Ba2As2O7 (Imma)

Ba2As2O7 was built from Ba2Bi2O7 (Imma; itself a constructed crystal) by replacing Bi by As.

Structure relaxed by HSE06 in our DFT code. Also run on that structure: TM (VASP). Relaxed separately: r2SCAN (our DFT code) and the machine-learned potential SevenNet-l3i5.

Computing times, on virtual CPUs of a shared AMD EPYC server
Method | k-points | One run
HSE06 (our DFT code) | 3×3×3 | 58 s on 2 CPUs
r2SCAN (our DFT code) | 6×6×6 | 85 s on 2 CPUs
TM (VASP) | 6×6×6 | not given
r2SCAN+D3(BJ) (our DFT code) | 6×6×6 | 1.9 min on 1 CPU
SevenNet-l3i5 | n/a | under 1 s on 1 CPU
One run is the wall time to compute the 22-atom cell from scratch, at fixed geometry with those k-points, plus any analysis of its bands, orbitals and charges, which differs between methods. Semilocal runs correct the energies, forces and stresses of HSE06 (our DFT code) for a coarse k-mesh, and a single run's time leaves them out.

A machine-learned potential finds that this structure, once disturbed, distorts and gains at least 205 meV per atom. TM is Tao and Mo's meta-GGA, which comes from an expansion of the density matrix. TM typically makes a semiconductor's gap 1.0 eV too narrow.

data_Ba2As2O7
_symmetry_space_group_name_H-M 'Imma'
_symmetry_Int_Tables_number 74
_cell_length_a 7.383
_cell_length_b 10.097
_cell_length_c 7.644
_cell_angle_alpha 90
_cell_angle_beta 90
_cell_angle_gamma 90
loop_
_atom_site_label
_atom_site_fract_x
_atom_site_fract_y
_atom_site_fract_z
O1 0 0.25 0.1545
O2 0 0.0824 0.6925
O3 0.3057 0.1221 0.0815
Ba1 0 0 0
Ba2 0.25 0.25 0.75
As1 0 0 0.5
As2 0.25 0.25 0.25

Ba has 8 O at 2.49 to 2.87 Å; As has 6 O at 1.69 to 1.99 Å.

Property | Method and value
Band gap (eV) | HSE06 gives 2.05, r2SCAN gives 0.90, TM gives 0.66
Formation energy (eV/atom) | HSE06 gives −1.770, r2SCAN gives −1.915, SevenNet-l3i5 gives −1.734
Volume per atom (Å³) | HSE06 gives 12.95, r2SCAN gives 13.12, SevenNet-l3i5 gives 13.67
Bulk modulus (GPa) | SevenNet-l3i5 gives 123
Harmonic-mean electron mass (m_e) | r2SCAN gives 0.328, TM gives 0.312
Harmonic-mean hole mass (m_e) | r2SCAN gives 1.48, TM gives 1.45
Shear modulus (GPa) | SevenNet-l3i5 gives 69

In HSE06 the gap is indirect.

At 0 K, HSE06 finds it unstable, with imaginary vibration at the zone centre (down to 158i cm⁻¹).